Relaxed structures: InAs0.8125Sb0.1875/In0.3125Al0.6875As0.5Sb0.5 on GaSb(001)

Each layer is strained to the substrate's lattice, and an alloy is one quasirandom cell.

A superlattice of the two layers (Al15As32In33Sb16), relaxed in r2SCAN:
96
Lattice="8.6394 0 0 0 8.6394 0 0 0 36.5365" pbc="T T T"
In 8.624 0.078 0.841
In 4.317 8.627 0.81
In 0.009 4.26 0.886
In 4.299 4.334 0.888
As 2.155 0.035 2.347
As 6.468 0.018 2.353
As 2.149 4.289 2.409
As 6.479 4.305 2.377
In 2.076 6.497 3.835
In 6.555 6.485 3.843
In 2.182 2.146 3.948
In 6.45 2.157 3.923
As 8.629 2.156 5.416
As 8.637 6.484 5.428
As 4.322 2.158 5.502
Sb 4.314 6.484 5.474
In 8.634 0.007 6.938
In 8.635 4.314 6.938
In 4.319 0.081 7.109
In 4.318 4.241 7.107
As 2.097 0.012 8.531
As 6.538 0.011 8.534
As 2.098 4.306 8.539
As 6.536 4.307 8.544
In 2.065 6.484 10.046
In 6.571 6.486 10.049
In 2.05 2.154 10.061
In 6.585 2.151 10.065
As 0.001 2.147 11.679
Sb 4.316 2.135 11.671
As 0 6.49 11.677
Sb 4.317 6.501 11.68
In 0.008 0.011 13.223
In 8.634 4.307 13.176
In 4.308 0.002 13.443
In 4.327 4.313 13.363
As 6.547 0.021 14.841
As 2.108 4.301 14.763
As 6.533 4.292 14.782
As 2.088 0.012 14.875
In 2.063 6.424 16.305
In 6.574 6.453 16.278
In 2.122 2.211 16.366
In 6.522 2.181 16.374
As 4.317 2.206 17.881
As 0.007 2.265 17.943
As 8.624 6.342 17.907
Sb 4.331 6.453 17.918
Al 4.304 0.135 19.226
Al 8.566 4.317 19.34
In 0.035 8.607 19.294
Al 4.396 4.2 19.369
As 6.479 4.262 20.715
Sb 6.369 0.028 20.812
Sb 2.167 4.361 20.858
Sb 2.298 8.578 20.913
In 6.359 6.345 22.328
In 6.462 2.262 22.449
Al 2.322 6.455 22.485
In 2.178 2.161 22.574
Sb 0.051 6.549 23.881
As 8.596 2.102 23.99
As 4.289 6.432 23.992
As 4.363 2.196 24.063
Al 4.411 8.634 25.28
Al 8.516 0.099 25.39
Al 4.329 4.318 25.371
In 0.003 4.254 25.482
Sb 2.183 0.028 26.777
As 6.426 0.026 26.755
As 2.316 4.287 26.815
As 6.336 4.308 26.818
Al 6.344 2.171 28.149
Al 6.428 6.487 28.05
Al 2.209 6.355 28.155
Al 2.312 2.278 28.251
Sb 8.624 2.276 29.578
Sb 8.603 6.348 29.558
As 4.355 2.198 29.671
Sb 4.357 6.476 29.693
Al 4.317 0.136 31.058
In 0.051 8.622 31.145
Al 4.433 4.217 31.154
Al 8.515 4.32 31.261
As 6.437 4.27 32.615
Sb 2.194 4.37 32.641
Sb 6.382 0.039 32.664
Sb 2.307 8.594 32.759
In 6.341 6.375 34.208
In 6.454 2.251 34.334
Al 2.315 6.442 34.297
In 2.178 2.2 34.394
Sb 0.069 6.466 35.719
As 8.619 2.191 35.834
As 4.246 6.44 35.818
As 4.333 2.198 35.901
